Relaxed structures from a DFT study of CH4 adsorbed on hydroxylated α-Al2O3(0001), with 15.3 bridging OH per nm²

They can include metastable forms and reference structures, such as a clean host or a free molecule. Learned potentials proposed many of the starting structures, and made any amorphous part.

A slab (Al49CH25O84), relaxed in r2SCAN+rVV10 with the first 35 atoms held:
159
Lattice="12.5758 0 0 -6.2879 10.891 0 0 0 24" pbc="T T F"
Al 0.001 0 5
Al 8.085 1.556 5
Al 3.594 3.112 5
Al -0.897 4.668 5
Al 7.187 6.224 5
Al 2.696 7.78 5
Al -1.796 9.335 5
O 11.002 0.59 5.137
O 1.299 1.069 5.137
O 3.871 1.453 5.137
O 6.511 2.146 5.137
O 9.383 2.625 5.137
O -0.621 3.009 5.137
O 2.019 3.702 5.137
O 4.892 4.181 5.137
O 7.464 4.565 5.137
O -2.472 5.258 5.137
O 0.401 5.737 5.137
O 2.972 6.121 5.137
O 5.612 6.814 5.137
O -4.091 7.293 5.137
O -1.519 7.677 5.137
O 1.121 8.369 5.137
O 3.994 8.848 5.137
O 6.565 9.233 5.137
O -3.37 9.925 5.137
O -0.498 10.404 5.137
O 2.074 10.789 5.137
Al 5.391 1.038 6.002
Al 0.899 2.594 6.002
Al 8.984 4.149 6.002
Al 4.492 5.705 6.002
Al 0.001 7.261 6.002
Al -4.49 8.817 6.002
Al 3.594 10.373 6.002
Al 2.696 0.519 6.281
Al 10.78 2.075 6.281
Al 6.289 3.631 6.281
Al 1.797 5.187 6.281
Al -2.694 6.743 6.281
Al 5.39 8.299 6.281
Al 0.899 9.854 6.281
O 4.275 0.066 7.28
O 6.789 0.559 7.278
O 9.598 0.933 7.279
O -0.216 1.621 7.281
O 2.297 2.115 7.278
O 5.107 2.489 7.279
O 7.869 3.177 7.281
O 10.382 3.671 7.278
O 0.615 4.045 7.279
O 3.377 4.733 7.281
O 5.891 5.227 7.278
O 8.7 5.601 7.279
O -1.114 6.289 7.28
O 1.399 6.782 7.278
O 4.208 7.156 7.279
O 6.97 7.845 7.281
O -3.092 8.338 7.278
O -0.283 8.712 7.279
O 2.479 9.401 7.28
O 4.992 9.894 7.278
O -4.775 10.268 7.279
Al 8.086 1.554 8.152
Al 3.595 3.11 8.151
Al -0.897 4.666 8.151
Al 7.188 6.222 8.151
Al 2.696 7.778 8.15
Al -1.795 9.334 8.15
Al -6.287 10.89 8.151
Al 5.387 1.038 8.611
Al 0.896 2.594 8.611
Al 8.98 4.15 8.612
Al 4.489 5.706 8.611
Al -0.003 7.262 8.611
Al -4.494 8.818 8.611
Al 3.591 10.373 8.612
O 8.36 0.12 9.465
O 11.185 0.478 9.468
O 1.112 0.965 9.466
O 3.869 1.677 9.463
O 6.694 2.034 9.468
O 9.197 2.52 9.467
O -0.623 3.233 9.464
O 2.203 3.59 9.468
O 4.705 4.076 9.466
O 7.462 4.788 9.464
O -2.289 5.145 9.469
O 0.214 5.632 9.466
O 2.971 6.344 9.463
O 5.796 6.701 9.468
O 8.298 7.188 9.467
O -1.523 7.899 9.462
O 1.305 8.257 9.467
O 3.807 8.744 9.467
O 6.563 9.456 9.464
O -3.187 9.813 9.468
O -0.685 10.3 9.464
Al 2.696 0.518 10.386
Al 10.78 2.074 10.387
Al 6.289 3.629 10.387
Al 1.798 5.185 10.386
Al -2.694 6.741 10.387
Al 5.391 8.297 10.387
Al 0.898 9.852 10.387
Al 12.554 0.02 10.722
Al 8.062 1.575 10.723
Al 3.571 3.132 10.722
Al -0.92 4.688 10.723
Al 7.165 6.244 10.722
Al 2.674 7.799 10.721
Al -1.82 9.356 10.721
O 6.936 0.443 11.609
H 4.823 0.599 11.649
O 9.604 1.099 11.568
O -0.423 1.542 11.629
O 2.447 1.999 11.61
H 0.331 2.156 11.649
O 5.113 2.655 11.568
O 7.662 3.097 11.629
O -2.044 3.555 11.611
O 0.622 4.211 11.568
O 3.17 4.653 11.628
O 6.041 5.111 11.611
H 3.922 5.269 11.65
O 8.706 5.768 11.569
O -1.318 6.211 11.629
O 1.548 6.666 11.607
H -0.565 6.827 11.638
O 4.215 7.322 11.567
O 6.764 7.765 11.629
O -2.942 8.223 11.611
H 7.516 8.38 11.65
O -0.278 8.879 11.559
O 2.272 9.319 11.631
O 5.141 9.778 11.611
O -4.769 10.434 11.568
O -2.22 10.877 11.628
H 8.415 3.711 11.65
H 3.025 9.935 11.652
H 7.321 0.156 12.441
H 2.845 1.712 12.435
H -1.647 3.268 12.437
H 6.438 4.824 12.436
H 1.935 6.382 12.438
H -2.542 7.94 12.437
H 5.539 9.492 12.436
H 9.771 1.357 12.474
H 5.28 2.914 12.473
H 0.794 4.463 12.474
H 8.871 6.031 12.473
H 4.385 7.577 12.473
H -0.113 9.111 12.472
H -4.6 10.693 12.473
H 1.28 8.352 14.003
H -0.072 7.207 14.119
C 0.47 7.996 14.64
H -0.212 8.816 14.864
H 0.875 7.613 15.574

A slab (Al49CH25O84), relaxed in r2SCAN+rVV10 with the first 35 atoms held:
159
Lattice="12.5758 0 0 -6.2879 10.891 0 0 0 24" pbc="T T F"
Al 0.001 0 5
Al 8.085 1.556 5
Al 3.594 3.112 5
Al -0.897 4.668 5
Al 7.187 6.224 5
Al 2.696 7.78 5
Al -1.796 9.335 5
O 11.002 0.59 5.137
O 1.299 1.069 5.137
O 3.871 1.453 5.137
O 6.511 2.146 5.137
O 9.383 2.625 5.137
O -0.621 3.009 5.137
O 2.019 3.702 5.137
O 4.892 4.181 5.137
O 7.464 4.565 5.137
O -2.472 5.258 5.137
O 0.401 5.737 5.137
O 2.972 6.121 5.137
O 5.612 6.814 5.137
O -4.091 7.293 5.137
O -1.519 7.677 5.137
O 1.121 8.369 5.137
O 3.994 8.848 5.137
O 6.565 9.233 5.137
O -3.37 9.925 5.137
O -0.498 10.404 5.137
O 2.074 10.789 5.137
Al 5.391 1.038 6.002
Al 0.899 2.594 6.002
Al 8.984 4.149 6.002
Al 4.492 5.705 6.002
Al 0.001 7.261 6.002
Al -4.49 8.817 6.002
Al 3.594 10.373 6.002
Al 2.696 0.519 6.281
Al 10.78 2.075 6.281
Al 6.289 3.631 6.281
Al 1.797 5.187 6.281
Al -2.694 6.743 6.281
Al 5.39 8.299 6.281
Al 0.899 9.854 6.281
O 4.275 0.066 7.281
O 6.789 0.559 7.278
O 9.598 0.933 7.279
O -0.216 1.621 7.28
O 2.298 2.115 7.278
O 5.107 2.489 7.279
O 7.869 3.177 7.28
O 10.382 3.671 7.278
O 0.615 4.045 7.279
O 3.377 4.733 7.281
O 5.89 5.227 7.277
O 8.699 5.6 7.278
O -1.114 6.289 7.28
O 1.399 6.783 7.278
O 4.208 7.157 7.279
O 6.97 7.845 7.28
O -3.092 8.339 7.278
O -0.283 8.712 7.279
O 2.479 9.4 7.28
O 4.992 9.894 7.278
O -4.775 10.268 7.279
Al 8.086 1.555 8.151
Al 3.595 3.11 8.151
Al -0.897 4.666 8.151
Al 7.187 6.222 8.15
Al 2.696 7.778 8.151
Al -1.795 9.334 8.152
Al -6.286 10.89 8.151
Al 5.387 1.038 8.612
Al 0.896 2.594 8.612
Al 8.98 4.151 8.611
Al 4.489 5.706 8.611
Al -0.002 7.262 8.612
Al -4.494 8.818 8.611
Al 3.591 10.373 8.611
O 8.36 0.121 9.463
O 11.186 0.478 9.467
O 1.112 0.965 9.466
O 3.869 1.677 9.464
O 6.694 2.034 9.468
O 9.197 2.521 9.466
O -0.622 3.232 9.463
O 2.203 3.59 9.468
O 4.705 4.077 9.466
O 7.46 4.787 9.461
O -2.287 5.146 9.466
O 0.214 5.632 9.467
O 2.97 6.344 9.463
O 5.796 6.701 9.467
O 8.297 7.188 9.463
O -1.521 7.9 9.464
O 1.305 8.257 9.468
O 3.807 8.744 9.466
O 6.563 9.456 9.463
O -3.187 9.813 9.468
O -0.684 10.299 9.467
Al 2.696 0.517 10.387
Al 10.781 2.074 10.385
Al 6.289 3.63 10.387
Al 1.798 5.185 10.387
Al -2.695 6.741 10.386
Al 5.391 8.297 10.386
Al 0.899 9.852 10.387
Al 12.554 0.02 10.722
Al 8.063 1.575 10.722
Al 3.571 3.132 10.722
Al -0.92 4.688 10.721
Al 7.164 6.244 10.721
Al 2.673 7.799 10.723
Al -1.819 9.355 10.724
O 6.938 0.443 11.61
H 4.822 0.601 11.65
O 9.605 1.099 11.567
O -0.424 1.542 11.628
O 2.447 1.999 11.61
H 0.329 2.157 11.649
O 5.113 2.656 11.569
O 7.666 3.098 11.629
O -2.046 3.556 11.608
H 8.42 3.713 11.633
O 0.621 4.21 11.567
O 3.171 4.653 11.628
O 6.043 5.11 11.613
H 3.925 5.268 11.649
O 8.708 5.765 11.553
O -1.322 6.208 11.631
O 1.549 6.666 11.611
O 4.215 7.321 11.566
O 6.763 7.765 11.628
O -2.946 8.223 11.607
H 7.518 8.377 11.65
O -0.277 8.877 11.568
O 2.272 9.32 11.628
O 5.141 9.778 11.609
H 3.026 9.934 11.649
O -4.769 10.435 11.568
O -2.219 10.877 11.629
H -0.57 6.824 11.654
H 7.335 0.158 12.437
H 2.843 1.713 12.436
H -1.654 3.27 12.437
H 6.445 4.827 12.438
H 1.948 6.38 12.436
H -2.565 7.936 12.44
H 5.537 9.491 12.435
H 9.776 1.351 12.473
H 5.275 2.921 12.473
H 0.789 4.466 12.473
H 8.882 5.98 12.468
H 4.387 7.574 12.473
H -0.109 9.136 12.474
H -4.602 10.694 12.473
H 8.684 4.107 14.074
H -2.509 5.214 14.182
C 9.14 4.901 14.664
H 8.455 5.748 14.729
H 9.351 4.543 15.669

A slab (Al49CH25O84), relaxed in r2SCAN+rVV10 with the first 35 atoms held:
159
Lattice="12.5758 0 0 -6.2879 10.891 0 0 0 24" pbc="T T F"
Al 0.001 0 5
Al 8.085 1.556 5
Al 3.594 3.112 5
Al -0.897 4.668 5
Al 7.187 6.224 5
Al 2.696 7.78 5
Al -1.796 9.335 5
O 11.002 0.59 5.137
O 1.299 1.069 5.137
O 3.871 1.453 5.137
O 6.511 2.146 5.137
O 9.383 2.625 5.137
O -0.621 3.009 5.137
O 2.019 3.702 5.137
O 4.892 4.181 5.137
O 7.464 4.565 5.137
O -2.472 5.258 5.137
O 0.401 5.737 5.137
O 2.972 6.121 5.137
O 5.612 6.814 5.137
O -4.091 7.293 5.137
O -1.519 7.677 5.137
O 1.121 8.369 5.137
O 3.994 8.848 5.137
O 6.565 9.233 5.137
O -3.37 9.925 5.137
O -0.498 10.404 5.137
O 2.074 10.789 5.137
Al 5.391 1.038 6.002
Al 0.899 2.594 6.002
Al 8.984 4.149 6.002
Al 4.492 5.705 6.002
Al 0.001 7.261 6.002
Al -4.49 8.817 6.002
Al 3.594 10.373 6.002
Al 2.696 0.519 6.281
Al 10.78 2.075 6.281
Al 6.289 3.631 6.281
Al 1.797 5.187 6.281
Al -2.694 6.743 6.281
Al 5.39 8.299 6.281
Al 0.899 9.854 6.281
O 4.275 0.066 7.281
O 6.789 0.559 7.278
O 9.598 0.933 7.279
O -0.216 1.621 7.281
O 2.297 2.115 7.278
O 5.106 2.489 7.279
O 7.868 3.177 7.281
O 10.382 3.671 7.278
O 0.615 4.045 7.279
O 3.377 4.733 7.281
O 5.89 5.227 7.278
O 8.7 5.601 7.279
O -1.114 6.289 7.281
O 1.399 6.783 7.278
O 4.208 7.156 7.279
O 6.97 7.845 7.281
O -3.092 8.339 7.278
O -0.283 8.712 7.279
O 2.478 9.401 7.28
O 4.992 9.895 7.278
O -4.775 10.268 7.279
Al 8.086 1.555 8.151
Al 3.595 3.11 8.151
Al -0.897 4.666 8.151
Al 7.187 6.222 8.15
Al 2.696 7.778 8.15
Al -1.795 9.334 8.151
Al -6.287 10.89 8.152
Al 5.387 1.038 8.612
Al 0.896 2.594 8.612
Al 8.981 4.15 8.611
Al 4.489 5.706 8.611
Al -0.002 7.262 8.611
Al -4.494 8.818 8.612
Al 3.591 10.374 8.611
O 8.36 0.121 9.463
O 11.186 0.478 9.468
O 1.112 0.964 9.467
O 3.869 1.677 9.464
O 6.694 2.034 9.468
O 9.197 2.521 9.467
O -0.623 3.233 9.464
O 2.203 3.59 9.469
O 4.705 4.077 9.467
O 7.462 4.788 9.464
O -2.288 5.145 9.468
O 0.214 5.632 9.466
O 2.969 6.344 9.461
O 5.797 6.701 9.467
O 8.299 7.188 9.466
O -1.521 7.9 9.463
O 1.304 8.257 9.468
O 3.806 8.744 9.464
O 6.563 9.456 9.464
O -3.187 9.813 9.468
O -0.685 10.3 9.466
Al 2.696 0.518 10.387
Al 10.781 2.073 10.387
Al 6.289 3.63 10.387
Al 1.798 5.186 10.387
Al -2.693 6.741 10.386
Al 5.389 8.296 10.387
Al 0.9 9.853 10.387
Al 12.553 0.019 10.724
Al 8.062 1.576 10.723
Al 3.571 3.132 10.723
Al -0.92 4.688 10.722
Al 7.165 6.243 10.72
Al 2.673 7.8 10.721
Al -1.818 9.356 10.722
O 6.938 0.443 11.611
H 4.822 0.6 11.649
O 9.604 1.1 11.568
O -0.423 1.541 11.629
O 2.447 1.999 11.611
O 5.113 2.656 11.568
O 7.661 3.098 11.629
O -2.044 3.555 11.611
H 8.415 3.712 11.65
O 0.622 4.211 11.568
O 3.172 4.655 11.63
O 6.041 5.113 11.612
H 3.924 5.27 11.645
O 8.706 5.766 11.567
O -1.321 6.209 11.629
O 1.549 6.667 11.611
H -0.568 6.824 11.65
O 4.214 7.322 11.559
O 6.767 7.766 11.626
O -2.943 8.222 11.61
H 7.519 8.383 11.645
O -0.277 8.878 11.568
O 2.272 9.32 11.628
O 5.139 9.778 11.609
H 3.026 9.934 11.649
O -4.768 10.434 11.568
O -2.219 10.877 11.629
H 0.331 2.155 11.65
H 7.336 0.156 12.436
H 2.844 1.712 12.436
H -1.647 3.268 12.436
H 6.438 4.825 12.437
H 1.947 6.383 12.437
H -2.545 7.936 12.436
H 5.519 9.491 12.443
H 9.772 1.358 12.473
H 5.282 2.914 12.473
H 0.788 4.473 12.473
H 8.877 6.022 12.473
H 4.378 7.556 12.472
H -0.108 9.136 12.473
H -4.601 10.691 12.474
H 5.919 7.216 13.966
H 4.602 6.127 14.454
C 5.143 7.036 14.712
H 4.447 7.876 14.736
H 5.593 6.927 15.697
